Relaxed structures from a DFT study of these cases:
- dichlorobis(cyclopentadienyl)hafnium adsorbed on a full inhibitor layer of acetylacetone (enol) (bound by Hacac + NH2* → C5H7O2* + NH3; 3.4 per nm²) on amorphous Si3N4 with 4.3 NH2 and 4.3 NH per nm²
- the reaction [C5H7O2]* + HfCp2Cl2 → Cl* + [C5H7O2]Hf(C5H5)2Cl (HfCp2Cl2 = dichlorobis(cyclopentadienyl)hafnium) at a full inhibitor layer of acetylacetone (enol) (bound by Hacac + NH2* → C5H7O2* + NH3; 3.4 per nm²) on amorphous Si3N4 with 4.3 NH2 and 4.3 NH per nm²
- the reaction N-H* + HfCp2Cl2 → N-Hf(C5H5)2Cl* + HCl (HfCp2Cl2 = dichlorobis(cyclopentadienyl)hafnium) at a full inhibitor layer of acetylacetone (enol) (bound by Hacac + NH2* → C5H7O2* + NH3; 3.4 per nm²) on amorphous Si3N4 with 4.3 NH2 and 4.3 NH per nm²
- dichlorobis(cyclopentadienyl)hafnium adsorbed on a full inhibitor layer of acetylacetone (enol) (bound by Hacac + NH2* → C5H7O2* + NH3; 3.4 per nm²), less one molecule per cell, on amorphous Si3N4 with 4.3 NH2 and 4.3 NH per nm²
- the reaction N-H* + HfCp2Cl2 → N-Hf(C5H5)2Cl* + HCl (HfCp2Cl2 = dichlorobis(cyclopentadienyl)hafnium) at a full inhibitor layer of acetylacetone (enol) (bound by Hacac + NH2* → C5H7O2* + NH3; 3.4 per nm²), less one molecule per cell, on amorphous Si3N4 with 4.3 NH2 and 4.3 NH per nm²
- the reaction [C5H7O2]* + HfCp2Cl2 → Cl* + [C5H7O2]Hf(C5H5)2Cl (HfCp2Cl2 = dichlorobis(cyclopentadienyl)hafnium) at a full inhibitor layer of acetylacetone (enol) (bound by Hacac + NH2* → C5H7O2* + NH3; 3.4 per nm²), less one molecule per cell, on amorphous Si3N4 with 4.3 NH2 and 4.3 NH per nm²

They can include metastable forms and reference structures, such as a clean host or a free molecule. Learned potentials proposed many of the starting structures, and made any amorphous part.

A slab (C10ClH36N43O4Si31), relaxed in r2SCAN+rVV10 with the first 39 atoms held:
125
Lattice="10.7284 0 0 0.5929 10.8538 0 0 0 30" pbc="T T F"
H 2.188 4.547 6
H 5.754 2.33 6.18
H 10.494 4.261 6.169
H 3.997 7.335 6.398
H 6.981 8.052 6.417
H 3.483 2.948 6.589
H 6.258 10.457 6.727
H 5.228 4.859 6.786
Si 1.007 4.577 6.898
H 1.956 8.568 7.009
H 10.335 1.802 7.178
N 3.734 6.919 7.282
Si 5.192 1.868 7.478
N 3.711 2.662 7.536
N 8.811 6.255 7.483
H 2.967 10.382 7.474
N 5.474 0.144 7.553
H 8.732 0.884 7.606
H 11.187 8.916 7.608
N 0.959 6.191 7.706
Si 7.428 7.49 7.714
N 8.138 0.096 7.828
Si 4.791 5.75 7.882
Si 2.231 7.385 7.867
N 10.335 8.554 8.019
N 1.193 3.546 8.275
Si 10.277 6.88 8.401
N 3.258 10.443 8.433
Si 10.619 2.415 8.501
N 6.178 6.616 8.522
Si 6.697 0.455 8.707
N 6.376 2.136 8.839
Si 2.889 3.427 8.774
Si 9.291 9.658 8.783
Si 8.696 4.95 8.914
N 7.897 8.588 8.904
N 9.094 3.269 8.985
N 3.942 4.813 9.137
N 2.371 7.853 9.543
N 0.538 1.128 9.547
Si 2.258 0.798 9.613
Si 3.486 9.262 9.632
Si 7.501 3.026 9.841
N 9.792 5.968 9.786
N 7.271 4.738 9.885
N 3.065 2.269 10.008
N 4.985 8.64 10.019
Si 6.645 8.922 10.04
Si 6.427 6.194 10.213
N 7.106 10.533 10.349
N 9.647 10.505 10.315
Si 3.937 5.091 10.827
N 3.422 10.564 10.806
Si 10.527 0.255 10.887
Si 1.966 7.073 11.107
N 7.048 7.585 11.09
N 5.015 6.29 11.237
N 2.318 5.345 11.312
N 7.796 2.454 11.45
Si 10.035 5.746 11.443
Si 8.427 10.332 11.519
Si 3.67 2.45 11.627
N 4.648 3.791 11.601
Si 4.708 7.944 11.624
N 0.967 9.676 11.617
N 11.11 7.052 11.742
N 10.526 4.11 11.788
N 3.042 7.992 12.145
N 4.748 1.268 12.243
N 10.503 1.355 12.243
Si 9.439 2.767 12.301
Si 1.432 4.233 12.334
Si 4.383 10.712 12.25
Si 10.644 8.564 12.436
N 8.963 8.853 12.371
H 5.159 3.989 12.461
N 8.71 5.997 12.499
Si 7.944 7.493 12.512
Si 6.478 1.774 12.557
N 2.227 2.708 12.603
N 5.276 9.283 12.594
Si 2.139 9.357 12.849
N 7.382 0.369 12.896
Si 1.269 1.375 13.195
N 2.944 10.831 13.314
H 8.748 5.48 13.371
H 5.579 9.158 13.55
N 6.23 2.904 13.817
H 3.669 6.206 13.82
H 8.09 10.789 13.8
N 9.071 3.138 13.922
O 1.233 4.901 13.862
N 0.876 8.774 13.877
H 7.093 3.307 14.181
H 3.834 4.512 14.251
Cl 6.942 7.436 14.349
H 9.635 3.864 14.358
H 5.59 2.631 14.549
H 9.02 2.354 14.573
C 3.453 5.473 14.604
H 0.991 8.054 14.579
O 0.697 1.658 14.724
C 1.98 5.42 14.822
H 3.007 2.812 15.361
O 9.823 5.537 15.464
H 3.984 5.764 15.508
H 3.211 1.082 15.582
C 1.24 1.775 15.929
C 1.392 5.922 15.945
C 2.717 1.968 15.99
O 9.018 1.282 16.166
C 10.692 5.996 16.2
H 2.053 6.34 16.694
C 0.468 1.718 17.046
H 3.055 2.141 17.01
C 9.77 1.446 17.123
H 10.645 7.762 17.422
C 10.297 6.726 17.466
H 9.215 6.71 17.575
H 0.987 1.846 17.988
H 10.769 6.265 18.337
H 8.138 1.278 18.501
C 9.222 1.337 18.532
H 9.619 0.44 19.015
H 9.534 2.19 19.139

A molecule (C15ClH17HfO2), relaxed in r2SCAN+rVV10:
36
C15ClH17HfO2
C -0.422 1.825 -2.691
C 0.242 1.362 -1.436
O -0.103 0.209 -1.015
C 1.206 2.15 -0.802
C 1.902 1.705 0.32
C 3.024 2.501 0.903
O 1.645 0.6 0.911
H -0.028 2.773 -3.047
H -1.493 1.92 -2.495
H -0.31 1.061 -3.463
H 1.473 3.101 -1.239
H 2.799 2.714 1.95
H 3.933 1.897 0.894
H 3.197 3.43 0.366
Hf 0.115 -0.828 0.808
C -2.455 1.407 0.481
C -3.032 0.533 -0.464
C -2.871 -0.771 -0.011
C -2.191 -0.732 1.246
C -1.945 0.655 1.545
H -2.401 2.485 0.396
H -3.478 0.821 -1.405
H -3.192 -1.669 -0.521
H -2.22 -1.52 1.993
H -1.567 1.038 2.481
C 0.653 -3.25 1.207
C -0.34 -3.221 0.204
C 0.219 -2.606 -0.943
C 1.556 -2.262 -0.647
C 1.824 -2.651 0.684
H 0.53 -3.615 2.213
H -1.35 -3.589 0.297
H -0.302 -2.39 -1.863
H 2.236 -1.744 -1.307
H 2.742 -2.487 1.226
Cl 0.403 -0.851 3.224
